Relaxed structures from a DFT study of interstitial O near the interface of amorphous HfO2 on amorphous InGaZn4O7

They can include metastable forms and reference structures, such as a clean host or a free molecule. Learned potentials proposed many of the starting structures, and made any amorphous part.

A periodic cell (Ga11Hf40In11O158Zn44), relaxed in r2SCAN:
264
Lattice="11 0 0 0 11 0 0 0 26.5684" pbc="T T T"
O 4.4 8.605 0.15
O 10.959 7.114 0.558
O 2.954 6.473 0.676
In 1.473 2.514 0.843
O 6.784 8.963 0.918
O 9.725 9.493 0.878
Zn 7.35 7.103 1.111
Zn 0.16 10.782 1.053
O 6.181 5.545 1.317
Zn 5.912 1.788 1.43
O 1.29 4.473 1.48
Zn 2.865 8.361 1.456
O 1.871 9.962 1.471
O 5.18 10.974 1.529
In 7.999 10.509 1.587
O 10.862 1.571 2.025
Zn 4.435 6.016 1.974
Zn 3.333 0.058 2.144
Zn 10.171 7.928 2.175
O 7.806 1.44 2.314
O 2.631 1.858 2.472
Zn 5.545 9.137 2.502
O 5.411 3.237 2.584
O 8.909 4.127 2.673
Zn 6.934 4.365 2.692
Ga 9.305 2.362 2.772
O 8.431 7.257 2.784
O 4.246 7.801 2.883
Zn 1.479 5.18 3.219
O 3.459 5.418 3.612
O 7.052 9.957 3.579
Zn 0.991 1.843 3.711
In 3.739 3.213 3.732
O 0.121 6.512 3.653
O 10.261 9.181 3.908
O 3.992 10.589 4.005
In 9.053 5.713 4.118
Zn 5.793 0.242 4.368
O 1.724 3.526 4.442
Zn 8.215 8.692 4.447
O 9.962 1.884 4.514
O 7.101 4.887 4.618
Ga 3.621 7.05 4.602
O 2.193 8.363 4.565
Zn 10.141 10.947 4.716
Ga 0.407 7.964 4.763
O 5.034 2.062 5.027
O 1.271 0.304 5.087
Ga 2.741 10.04 5.161
Zn 6.372 3.365 5.456
O 8.28 7.207 5.669
O 5.049 7.383 5.718
Zn 1.049 4.697 5.909
O 10.052 4.971 5.863
Zn 9.563 3.077 6.098
Zn 6.536 6.151 6.086
O 8.899 10.403 6.104
O 2.379 6.111 6.241
O 6.012 10.85 6.375
Ga 1.183 1.363 6.633
O 0.096 7.951 6.571
O 7.771 2.43 6.725
Zn 5.37 8.992 6.737
Zn 4.678 1.306 6.76
Ga 7.691 0.512 6.931
O 0.459 3.005 6.919
O 5.358 4.511 6.855
O 3.295 9.501 6.878
In 9.469 6.589 7.324
O 2.854 1.142 7.391
Zn 3.718 5.315 7.429
Zn 10.202 9.581 7.367
Zn 1.999 7.692 7.528
O 0.101 0.318 7.706
O 7.628 5.545 7.965
O 6.354 8.361 8.346
In 6.589 3.669 8.397
O 5.238 2.032 8.489
Ga 2.665 10.478 8.459
O 7.705 0.286 8.745
Zn 0.644 3.898 8.707
O 10.69 5.583 8.725
O 9.404 8.408 8.749
O 2.612 4.158 8.823
O 3.503 6.928 8.807
O 1.462 9.108 8.831
Zn 3.323 2.377 9.189
Ga 0.237 0.951 9.44
Zn 4.639 8.385 9.444
Zn 5.746 0.564 9.62
In 6.731 6.48 9.6
O 4.196 10.275 9.584
O 2.041 0.8 9.825
O 10.677 2.623 9.815
In 7.71 9.363 9.8
O 5.343 4.909 10.004
In 10.949 8.966 10.307
Zn 8.273 1.374 10.416
O 7.373 3.14 10.386
In 3.279 5.528 10.376
O 10.103 10.903 10.385
Ga 10.286 5.932 10.459
O 8.43 6.142 10.866
O 6.042 8.016 10.857
O 4.078 2.114 11.022
O 6.904 0.007 11.091
O 0.542 7.131 11.056
Zn 5.58 3.365 11.337
In 3.315 0.011 11.521
O 8.941 8.886 11.502
Zn 8.411 4.286 11.624
O 10.408 4.575 11.722
Zn 10.762 2.653 11.78
O 1.579 9.807 11.917
O 2.26 4.597 11.972
O 3.72 6.885 12.077
Zn 2.069 7.964 12.151
Zn 9.407 10.653 12.245
O 9.068 1.624 12.285
Zn 2.723 2.682 12.367
Zn 8.301 7.395 12.537
Ga 5.158 7.979 12.585
O 4.694 9.771 12.57
Zn 6.36 10.816 12.935
O 1.014 1.838 12.966
O 5.163 4.032 13.138
Zn 0.503 5.487 13.095
Zn 3.516 5.153 13.4
O 6.551 7.047 13.407
O 3.677 0.978 13.459
O 8.168 4.124 13.546
Zn 1.044 10.887 13.683
O 6.51 1.649 13.775
O 1.392 7.143 13.752
Ga 8.248 2.296 13.855
O 9.574 6.653 13.851
O 10.196 10.004 13.883
Zn 6.488 5.112 13.962
O 2.937 3.3 14.343
Zn 10.723 8.15 14.289
O 7.13 9.618 14.271
O 10.885 4.227 14.614
Zn 4.085 10.293 14.602
Hf 4.775 2.276 14.675
O 4.512 8.227 14.691
O 2.196 9.752 14.883
Hf 1.153 2.719 14.99
O 9.283 1.535 15.167
Hf 9.274 5.263 15.343
O 3.408 5.807 15.311
Hf 2.545 7.767 15.425
Hf 8.707 10.372 15.354
Hf 6.491 7.862 15.522
O 0.938 0.866 15.576
O 7.261 5.902 15.599
O 2.037 5.738 15.912
O 4.738 0.713 16.006
O 5.069 3.765 16.073
O 0.577 8.137 16.112
O 8.459 8.359 16.068
O 8.197 3.769 16.235
O 7.489 0.51 16.518
O 10.132 10.1 16.701
O 1.927 3.176 16.823
Hf 1.236 10.285 16.84
O 5.401 6.589 17.019
O 5.862 9.131 16.986
O 9.845 6.061 17.093
Hf 8.726 2.067 17.221
Hf 3.37 4.608 17.203
O 2.874 8.737 17.204
Hf 6.604 4.719 17.384
Hf 10.039 8.068 17.437
Hf 5.825 0.09 17.655
O 10.296 3.548 18.029
O 1.907 0.649 18.093
Hf 4.476 7.919 18.204
O 10.147 1.085 18.337
O 7.248 2.864 18.331
O 3.084 6.233 18.449
Hf 0.915 2.285 18.522
O 4.913 4.266 18.54
O 0.282 9.381 18.648
O 7.714 5.798 18.727
O 8.711 8.655 18.906
O 7.505 0.291 18.983
O 4.729 9.876 18.968
O 5.086 1.485 19.209
O 2.343 3.816 19.187
Hf 9.599 5.103 19.183
O 0.317 6.824 19.342
Hf 9.362 10.592 19.555
O 5.642 7.419 19.849
Hf 4.203 3.221 20.117
Hf 1.864 5.673 20.127
Hf 7.223 1.974 20.311
Hf 7.666 7.678 20.316
O 8.675 3.615 20.36
Hf 1.058 8.76 20.37
O 0.651 1.991 20.529
O 2.396 10.297 20.57
Hf 4.357 10.955 20.563
O 10.956 4.654 20.749
O 2.73 7.566 20.714
O 8.988 1.1 20.854
O 8.987 6.385 20.944
O 5.918 3.398 21.119
O 10.882 10.332 21.053
O 3.342 1.654 21.198
O 3.581 4.964 21.231
O 8.364 9.5 21.282
O 6.173 0.503 21.423
Hf 10.021 2.724 21.573
Hf 4.698 7.367 21.69
Hf 1.59 0.701 21.852
O 4.71 9.434 21.906
O 10.965 7.968 22.062
O 6.715 7.984 22.179
O 1.409 5.905 22.344
Hf 10.226 5.88 22.481
O 5.772 5.871 22.645
O 7.875 2.527 22.675
Hf 6.594 10.036 22.726
Hf 9.898 9.86 22.851
O 10.842 1.13 22.955
O 1.734 3.217 22.954
Hf 6.555 4.053 22.984
O 1.628 9.716 23.02
O 10.308 3.921 23.211
Hf 2.951 4.641 23.172
O 3.591 7.266 23.388
Hf 1.563 7.699 23.449
O 8.293 5.473 23.459
O 4.637 3.462 23.638
O 8.29 10.874 23.562
O 2.374 0.972 23.798
O 8.851 8.252 23.783
Hf 7.119 7.066 24.104
O 5.734 0.579 24.232
Hf 0.542 2.451 24.493
O 10.979 6.717 24.483
O 6.065 8.879 24.519
Hf 7.769 1.495 24.659
O 10.777 9.682 24.755
Hf 4.07 1.865 24.86
Zn 9.148 4.131 24.907
O 2.477 5.655 24.883
O 7.189 3.562 24.983
Hf 1.844 10.415 25.019
O 9.552 2.082 25.122
O 5.608 6.101 25.262
O 2.153 8.395 25.283
Hf 3.918 7.147 25.489
O 2.406 2.905 25.579
Hf 9.863 8.092 25.642
O 10.995 4.096 25.745
O 3.673 0.012 25.778
O 8.198 6.997 25.919
O 0.826 0.878 26.061
Hf 5.569 10.17 26.071
O 7.291 0.382 26.322
Zn 5.912 4.388 26.272
O 5.112 2.592 26.386
Hf 1.096 5.641 26.409

A periodic cell (Ga11Hf40In11O158Zn44), relaxed in r2SCAN:
264
Lattice="11 0 0 0 11 0 0 0 26.5684" pbc="T T T"
O 4.389 8.618 0.171
O 10.963 7.115 0.563
O 2.961 6.475 0.668
In 1.449 2.518 0.852
O 6.777 8.967 0.927
O 9.717 9.492 0.874
Zn 7.344 7.106 1.122
Zn 0.155 10.781 1.054
O 6.177 5.548 1.317
Zn 5.908 1.797 1.436
O 1.289 4.481 1.483
Zn 2.856 8.36 1.47
O 1.863 9.964 1.478
O 5.173 10.983 1.537
In 7.994 10.509 1.597
O 10.846 1.569 2.028
Zn 4.429 6.013 1.977
Zn 3.323 0.063 2.148
Zn 10.168 7.923 2.181
O 7.794 1.441 2.324
O 2.617 1.86 2.475
Zn 5.537 9.134 2.514
O 5.392 3.248 2.578
O 8.896 4.128 2.682
Zn 6.921 4.368 2.698
Ga 9.293 2.364 2.783
O 8.425 7.261 2.788
O 4.24 7.796 2.89
Zn 1.467 5.181 3.225
O 3.448 5.417 3.615
O 7.045 9.958 3.583
Zn 0.98 1.844 3.714
In 3.728 3.215 3.736
O 0.11 6.511 3.655
O 10.257 9.182 3.906
O 3.985 10.586 4.003
In 9.039 5.717 4.125
Zn 5.784 0.246 4.368
O 1.712 3.526 4.446
O 9.955 1.885 4.521
Zn 8.21 8.704 4.465
O 7.085 4.891 4.622
Ga 3.612 7.043 4.612
O 2.184 8.359 4.56
Zn 10.14 10.946 4.719
Ga 0.399 7.963 4.765
O 5.026 2.065 5.024
O 1.263 0.303 5.084
Ga 2.731 10.037 5.156
Zn 6.36 3.369 5.465
O 8.27 7.207 5.672
O 5.041 7.384 5.723
Zn 1.042 4.701 5.915
O 10.043 4.973 5.866
Zn 9.555 3.08 6.106
Zn 6.523 6.152 6.096
O 8.887 10.393 6.095
O 2.377 6.109 6.25
O 6.002 10.853 6.372
Ga 1.175 1.369 6.628
O 0.088 7.948 6.572
O 7.761 2.43 6.722
Zn 5.357 8.995 6.741
Zn 4.672 1.31 6.76
Ga 7.684 0.511 6.922
O 0.454 3.012 6.925
O 5.337 4.507 6.863
O 3.284 9.5 6.87
In 9.458 6.589 7.328
O 2.845 1.146 7.381
Zn 10.199 9.579 7.366
Zn 3.708 5.322 7.466
Zn 1.991 7.688 7.537
O 0.082 0.326 7.692
O 7.612 5.543 7.962
O 6.341 8.362 8.344
In 6.571 3.667 8.404
Ga 2.656 10.48 8.445
O 5.223 2.029 8.496
O 7.699 0.286 8.734
Zn 0.632 3.902 8.715
O 10.67 5.58 8.732
O 9.397 8.404 8.744
O 3.485 6.925 8.825
O 1.445 9.117 8.822
O 2.594 4.167 8.863
Zn 3.312 2.381 9.191
Ga 0.223 0.949 9.43
Zn 4.628 8.382 9.456
Zn 5.748 0.549 9.607
In 6.716 6.475 9.598
O 4.189 10.278 9.56
O 2.028 0.803 9.81
O 10.659 2.619 9.811
In 7.703 9.357 9.791
O 5.323 4.907 10.001
In 10.942 8.961 10.307
Zn 8.267 1.383 10.404
O 7.355 3.143 10.393
In 3.265 5.533 10.425
O 10.092 10.896 10.371
Ga 10.268 5.933 10.466
O 8.413 6.138 10.869
O 6.041 8.004 10.857
O 4.049 2.125 11.032
O 6.919 0.008 11.079
O 0.533 7.125 11.058
Zn 5.555 3.381 11.341
In 3.299 0.017 11.498
O 8.928 8.879 11.494
Zn 8.391 4.291 11.636
O 10.393 4.577 11.732
Zn 10.753 2.657 11.772
O 1.561 9.822 11.91
O 2.246 4.611 12.045
O 3.684 6.904 12.06
Zn 2.054 7.985 12.16
Zn 9.39 10.65 12.226
O 9.068 1.624 12.277
Zn 2.712 2.693 12.377
Zn 8.263 7.398 12.531
O 4.706 9.786 12.48
Ga 5.119 7.983 12.577
Zn 6.345 10.801 12.914
O 0.997 1.838 12.969
O 5.108 4.037 13.136
Zn 0.54 5.487 13.078
O 6.511 7.04 13.413
O 3.689 0.943 13.452
O 8.144 4.118 13.556
Zn 3.443 5.145 13.569
Zn 1.019 10.89 13.684
O 6.52 1.623 13.762
Ga 8.249 2.287 13.846
O 1.363 7.174 13.761
O 9.521 6.687 13.87
O 10.184 9.992 13.86
Zn 6.43 5.089 13.998
Zn 10.729 8.146 14.31
O 7.121 9.59 14.265
O 2.932 3.212 14.371
O 10.897 4.285 14.63
O 4.443 8.287 14.571
Zn 4.03 10.297 14.575
Hf 4.783 2.252 14.653
O 2.134 9.761 14.901
Hf 1.117 2.721 14.982
O 9.287 1.503 15.15
Hf 9.239 5.284 15.328
Hf 8.717 10.327 15.344
O 2.918 5.731 15.364
Hf 2.567 7.737 15.432
Hf 6.483 7.884 15.476
O 0.93 0.897 15.62
O 7.216 5.878 15.615
O 4.753 0.742 16.021
O 5.096 3.804 15.991
O 0.618 7.965 16.146
O 8.429 8.35 16.097
O 8.224 3.723 16.213
O 7.529 0.449 16.547
O 4.865 6.659 16.468
O 10.201 10.012 16.619
O 1.844 3.312 16.808
O 5.76 9.14 16.931
Hf 1.27 10.293 16.864
Hf 3.377 4.642 17.054
O 9.799 6.034 17.114
Hf 8.779 2.029 17.192
O 2.848 8.793 17.202
Hf 6.662 4.576 17.411
Hf 10.06 8.038 17.443
O 5.887 6.639 17.538
Hf 5.831 0.083 17.653
O 10.272 3.499 18.038
O 1.948 0.69 18.084
Hf 4.432 7.982 18.231
O 10.164 1.016 18.313
O 7.259 2.762 18.307
O 3.014 6.206 18.315
O 4.882 4.217 18.448
Hf 0.922 2.298 18.526
O 0.286 9.385 18.652
O 7.722 5.638 18.778
O 8.728 8.623 18.919
O 7.481 0.22 19.027
O 4.696 9.889 18.963
O 5.095 1.474 19.215
O 2.314 3.784 19.237
Hf 9.603 5.081 19.189
O 0.317 6.826 19.338
Hf 9.361 10.57 19.57
O 5.666 7.512 19.891
Hf 4.197 3.221 20.076
Hf 1.875 5.66 20.085
Hf 7.22 1.94 20.323
O 8.68 3.575 20.355
Hf 7.679 7.712 20.369
Hf 1.067 8.747 20.365
O 0.634 1.974 20.528
O 2.797 7.577 20.569
O 2.395 10.293 20.564
Hf 4.353 10.968 20.574
O 10.962 4.648 20.758
O 8.988 1.074 20.864
O 8.991 6.379 20.947
O 5.917 3.399 21.091
O 10.89 10.321 21.063
O 3.333 1.659 21.188
O 3.602 4.994 21.186
O 8.377 9.488 21.298
O 6.161 0.507 21.45
Hf 10.014 2.71 21.581
Hf 4.699 7.387 21.689
Hf 1.583 0.687 21.846
O 4.692 9.454 21.928
O 10.963 7.976 22.073
O 6.707 8.004 22.225
O 1.434 5.951 22.305
Hf 10.244 5.872 22.463
O 5.758 5.874 22.64
O 7.871 2.522 22.669
Hf 6.555 10.055 22.783
Hf 9.884 9.865 22.859
O 10.847 1.133 22.959
O 1.762 3.275 22.983
Hf 6.557 4.056 22.962
O 1.656 9.718 23.024
Hf 2.989 4.695 23.147
O 10.314 3.921 23.21
O 8.292 5.481 23.448
O 3.569 7.279 23.374
Hf 1.538 7.71 23.481
O 4.645 3.47 23.63
O 8.28 10.883 23.57
O 2.359 0.996 23.795
O 8.837 8.269 23.81
Hf 7.118 7.063 24.118
O 5.729 0.566 24.239
Hf 0.56 2.467 24.488
O 10.969 6.707 24.49
O 6.029 8.868 24.551
Hf 7.77 1.508 24.673
O 10.792 9.663 24.746
Hf 4.059 1.888 24.862
Zn 9.153 4.141 24.901
O 2.477 5.674 24.872
O 7.193 3.575 24.969
Hf 1.846 10.428 25.021
O 9.555 2.09 25.114
O 5.597 6.104 25.261
O 2.155 8.409 25.302
Hf 3.922 7.173 25.488
O 2.412 2.904 25.607
O 0.001 4.096 25.749
Hf 9.856 8.092 25.655
O 3.668 0.03 25.779
O 8.196 6.988 25.931
O 0.816 0.88 26.059
Hf 5.558 10.182 26.093
O 7.292 0.387 26.329
Zn 5.917 4.396 26.268
O 5.133 2.592 26.374
Hf 1.103 5.644 26.41

A periodic cell (Ga11Hf40In11O158Zn44, net moment 2 μB), relaxed in r2SCAN:
264
Lattice="11 0 0 0 11 0 0 0 26.5684" pbc="T T T"
O 4.395 8.58 0.111
O 2.938 6.45 0.644
O 10.95 7.107 0.573
In 1.522 2.53 0.794
O 6.754 8.94 0.946
O 9.712 9.484 0.917
Zn 0.124 10.806 1.038
Zn 7.337 7.088 1.13
O 6.172 5.526 1.319
O 1.868 9.964 1.324
Zn 5.904 1.772 1.437
O 1.295 4.47 1.436
Zn 2.855 8.351 1.432
O 5.191 10.955 1.518
In 7.972 10.484 1.612
O 10.872 1.586 1.991
Zn 4.426 6.008 1.962
Zn 3.326 0.038 2.081
Zn 10.156 7.919 2.201
O 7.81 1.432 2.285
O 2.646 1.841 2.417
Zn 5.516 9.125 2.547
O 5.424 3.204 2.605
O 8.902 4.119 2.667
Zn 6.929 4.346 2.7
Ga 9.306 2.354 2.752
O 8.413 7.249 2.793
O 4.197 7.786 2.862
Zn 1.473 5.165 3.186
O 3.458 5.38 3.563
O 0.113 6.499 3.643
O 7.032 9.951 3.601
Zn 0.989 1.811 3.667
In 3.735 3.188 3.723
O 10.249 9.168 3.928
O 3.977 10.566 3.954
In 9.028 5.708 4.118
Zn 5.762 0.222 4.403
O 1.707 3.491 4.387
O 9.947 1.861 4.494
Zn 8.205 8.714 4.5
O 7.085 4.865 4.624
Ga 3.567 7.001 4.609
O 2.175 8.372 4.554
Zn 10.133 10.936 4.739
Ga 0.401 7.945 4.767
O 5.011 2.033 5.038
O 1.274 0.306 5.066
Ga 2.742 10.04 5.145
Zn 6.367 3.332 5.466
O 8.257 7.202 5.679
O 5.031 7.375 5.685
Zn 1.003 4.67 5.838
O 10.014 4.953 5.849
Zn 9.535 3.052 6.082
O 2.352 6.067 6.066
Zn 6.5 6.131 6.077
O 8.886 10.367 6.119
O 5.993 10.821 6.404
Ga 1.181 1.367 6.61
O 0.091 7.935 6.58
O 7.756 2.399 6.722
Zn 4.682 1.31 6.794
O 5.319 4.459 6.837
Zn 5.314 8.95 6.789
Ga 7.678 0.485 6.945
O 0.444 3.006 6.881
O 3.287 9.537 6.871
Zn 3.669 5.293 7.322
In 9.437 6.577 7.328
O 2.842 1.168 7.389
Zn 10.212 9.576 7.413
Zn 1.932 7.7 7.487
O 0.071 0.346 7.678
O 7.565 5.567 7.946
In 6.534 3.698 8.432
O 5.231 2.025 8.533
O 3.394 6.86 8.528
O 6.186 8.371 8.489
Ga 2.664 10.524 8.468
Zn 0.615 3.886 8.669
O 10.674 5.57 8.688
O 7.696 0.267 8.764
O 2.571 4.148 8.837
O 9.391 8.4 8.774
O 1.439 9.168 8.81
Zn 3.316 2.39 9.223
Ga 0.231 0.965 9.418
Zn 4.41 8.344 9.42
Zn 5.781 0.509 9.605
In 6.725 6.533 9.604
O 4.185 10.308 9.614
O 2.032 0.836 9.834
O 10.642 2.63 9.8
In 7.789 9.377 9.89
O 5.315 4.979 10.016
In 3.204 5.622 10.282
Zn 8.271 1.407 10.434
O 7.351 3.168 10.417
Ga 10.334 5.954 10.433
In 0.029 8.99 10.374
O 10.108 10.926 10.38
O 8.49 6.114 10.818
O 0.681 7.093 10.944
O 6.946 0.023 11.134
O 4.053 2.183 11.069
O 3.794 7.529 11.098
O 6.531 8.007 11.08
Zn 5.55 3.456 11.37
In 3.357 0.043 11.564
Zn 8.464 4.306 11.614
O 9.142 8.907 11.577
O 10.491 4.587 11.705
Zn 10.796 2.655 11.758
O 1.607 9.852 11.962
O 2.448 4.819 12.102
Zn 2.168 7.963 12.166
O 9.108 1.657 12.3
Zn 9.495 10.699 12.284
Zn 2.761 2.832 12.392
Zn 8.171 7.439 12.429
Ga 5.135 7.967 12.427
O 4.753 9.78 12.671
O 1.064 1.901 12.979
Zn 0.652 5.484 13.01
Zn 6.417 10.807 12.983
O 5.194 4.063 13.217
O 3.739 1.029 13.495
O 8.193 4.153 13.546
O 6.465 7.139 13.523
O 3.762 7.209 13.581
O 1.212 7.217 13.712
Zn 1.096 10.924 13.7
O 6.558 1.65 13.823
Zn 3.556 5.215 13.798
O 9.396 6.714 13.846
Ga 8.277 2.321 13.858
Zn 6.511 5.203 13.966
O 10.241 10.097 13.982
Zn 10.586 8.171 14.257
O 2.964 3.325 14.382
O 7.24 9.667 14.369
O 10.964 4.309 14.597
Zn 4.122 10.394 14.648
Hf 4.827 2.328 14.69
O 2.241 9.841 14.897
Hf 1.161 2.744 14.995
O 9.33 1.59 15.187
O 4.619 8.47 15.174
Hf 9.287 5.286 15.255
Hf 2.567 7.771 15.275
Hf 8.786 10.409 15.446
O 7.299 5.948 15.645
Hf 6.663 7.919 15.563
O 0.975 0.922 15.674
O 2.877 5.83 15.705
O 4.798 0.777 16.058
O 5.057 3.848 16.089
O 0.575 8.182 16.07
O 8.641 8.414 16.136
O 8.181 3.798 16.207
O 7.551 0.536 16.585
O 1.866 3.321 16.835
O 10.205 10.19 16.948
Hf 1.372 10.263 16.873
O 9.864 5.97 17.066
O 5.397 6.55 17.054
O 2.894 8.734 17.15
O 6.033 9.117 17.122
Hf 8.735 2.152 17.197
Hf 3.363 4.702 17.269
Hf 6.592 4.766 17.374
Hf 10.241 7.909 17.559
Hf 5.848 0.106 17.695
O 2.014 0.655 18.135
O 10.244 3.408 18.122
Hf 4.479 7.945 18.146
O 10.187 0.946 18.247
O 7.271 2.884 18.346
Hf 0.998 2.282 18.494
O 4.934 4.309 18.575
O 3.026 6.283 18.555
O 0.583 9.18 18.643
O 7.717 5.861 18.751
O 8.841 8.582 18.943
O 4.652 9.921 18.945
O 7.457 0.242 19.05
O 5.126 1.515 19.241
O 2.333 3.817 19.221
Hf 9.58 5.09 19.208
O 0.182 6.626 19.212
Hf 9.275 10.54 19.597
O 5.594 7.439 19.842
Hf 4.218 3.255 20.132
Hf 1.8 5.65 20.187
Hf 7.209 2.001 20.332
Hf 7.65 7.621 20.268
O 8.639 3.651 20.424
O 0.627 1.98 20.478
Hf 1.129 8.868 20.488
Hf 4.384 10.987 20.582
O 2.422 10.364 20.689
O 9.004 1.154 20.777
O 10.931 4.63 20.785
O 2.638 7.529 20.89
O 8.954 6.356 20.978
O 10.828 10.341 21.036
O 5.921 3.426 21.14
O 3.368 1.696 21.199
O 3.519 4.909 21.303
O 8.32 9.504 21.261
O 6.182 0.523 21.459
Hf 10.029 2.75 21.57
Hf 4.704 7.339 21.704
Hf 1.595 0.814 21.898
O 4.755 9.42 21.868
O 10.967 7.898 22.037
O 6.736 7.934 22.163
O 1.371 5.799 22.4
Hf 10.169 5.888 22.541
O 7.853 2.505 22.686
O 5.761 5.853 22.656
Hf 6.645 9.987 22.679
O 1.621 3.02 22.838
Hf 9.971 9.824 22.9
O 10.808 1.11 22.971
Hf 6.531 4.037 23.017
O 1.437 9.678 23.031
O 10.269 3.91 23.245
Hf 2.835 4.459 23.203
O 3.642 7.375 23.423
Hf 1.598 7.627 23.422
O 8.268 5.447 23.509
O 8.319 10.845 23.544
O 4.601 3.421 23.624
O 2.467 0.852 23.785
O 8.898 8.205 23.765
Hf 7.116 7.064 24.117
O 5.733 0.591 24.255
Hf 0.441 2.437 24.52
O 10.981 6.716 24.501
O 6.13 8.896 24.5
Hf 7.753 1.444 24.645
O 2.458 5.661 24.817
Hf 4.089 1.807 24.863
O 10.72 9.74 24.853
O 7.149 3.513 25.007
Zn 9.094 4.118 24.953
Hf 1.83 10.377 25.054
O 9.514 2.07 25.18
O 5.617 6.081 25.264
O 2.112 8.361 25.272
O 2.367 2.951 25.43
Hf 3.919 7.113 25.478
O 10.956 4.109 25.745
Hf 9.861 8.093 25.674
O 3.67 10.996 25.82
O 8.187 7.019 25.931
O 0.841 0.911 26.046
Hf 5.574 10.144 26.079
O 7.303 0.336 26.313
Zn 5.887 4.362 26.296
O 5.035 2.593 26.423
Hf 1.083 5.657 26.379
